Relaxed structures from a DFT study of gaseous FeCpMe(CO); name: carbonyl(cyclopentadienyl)(methyl)iron

They can include metastable forms and fragments. An ion may have rearranged or come apart. Learned potentials proposed many of the starting structures.

The neutral form of FeCpMe(CO) (7 C, 1 Fe, 8 H and 1 O atoms, triplet), relaxed in ωB97X-D3(BJ):
17
pbc="F F F"
Fe -0.354 0.421 0.066
C 1.804 0.213 -0.4
C 1.641 0.258 1.014
C 0.851 -0.856 1.417
C 0.457 -1.549 0.244
C 1.049 -0.884 -0.885
H 2.367 0.928 -1
H 2.076 1.003 1.68
H 0.564 -1.098 2.44
H -0.17 -2.44 0.199
H 0.944 -1.188 -1.926
C -1.983 0.086 -1
H -2.874 0.066 -0.347
H -1.931 -0.87 -1.544
H -2.137 0.896 -1.735
C -0.957 2.007 0.696
O -1.348 3.006 1.083

The cation of FeCpMe(CO) (7 C, 1 Fe, 8 H and 1 O atoms, charge +1, quartet), relaxed in ωB97X-D3(BJ):
17
pbc="F F F"
Fe -0.428 0.368 -0.021
C 1.769 0.209 -0.409
C 1.595 0.269 1.005
C 0.789 -0.831 1.422
C 0.41 -1.549 0.263
C 1.025 -0.896 -0.886
H 2.346 0.909 -1.014
H 2.024 1.026 1.665
H 0.494 -1.058 2.447
H -0.201 -2.452 0.228
H 0.949 -1.231 -1.921
C -2.02 0.005 -1.078
H -2.872 0.023 -0.376
H -1.971 -0.963 -1.594
H -2.102 0.827 -1.81
C -0.81 2.173 0.805
O -0.997 3.173 1.273

The anion of FeCpMe(CO) (7 C, 1 Fe, 8 H and 1 O atoms, charge -1, doublet), relaxed in ωB97X-D3(BJ):
17
pbc="F F F"
Fe -0.403 -0.349 -0.199
C 1.574 0.265 0.53
C 1.671 0.046 -0.864
C 0.737 0.922 -1.505
C 0.105 1.722 -0.505
C 0.608 1.292 0.758
H 2.11 -0.289 1.303
H 2.305 -0.691 -1.36
H 0.558 0.984 -2.579
H -0.631 2.508 -0.68
H 0.298 1.667 1.735
C -1.336 -1.093 1.428
H -1.851 -2.067 1.34
H -0.631 -1.161 2.282
H -2.107 -0.343 1.708
C -1.232 -1.36 -1.305
O -1.775 -2.053 -2.086

The neutral form of FeMe(CO) (2 C, 1 Fe, 3 H and 1 O atoms, quartet), relaxed in ωB97X-D3(BJ):
7
pbc="F F F"
Fe 0.527 -0.074 -0.362
C -1.129 0.153 0.775
H -1.213 -0.619 1.55
H -2.052 0.101 0.184
H -1.149 1.119 1.296
C 2.04 -0.277 -1.401
O 2.976 -0.403 -2.043

The cation of FeMe(CO) (2 C, 1 Fe, 3 H and 1 O atoms, charge +1, quintet), relaxed in ωB97X-D3(BJ):
7
pbc="F F F"
Fe 0.074 -0.597 -0.588
C -1.157 0.149 0.72
H -0.732 0.022 1.72
H -2.114 -0.377 0.651
H -1.3 1.214 0.51
C 2.093 -0.312 -1.342
O 3.135 -0.099 -1.671

The anion of FeMe(CO) (2 C, 1 Fe, 3 H and 1 O atoms, charge -1, triplet), relaxed in ωB97X-D3(BJ):
7
pbc="F F F"
Fe 0.56 -0.078 -0.383
C -1.12 0.154 0.764
H -1.213 -0.632 1.531
H -2.042 0.118 0.164
H -1.129 1.117 1.299
C 1.986 -0.273 -1.356
O 2.958 -0.406 -2.019
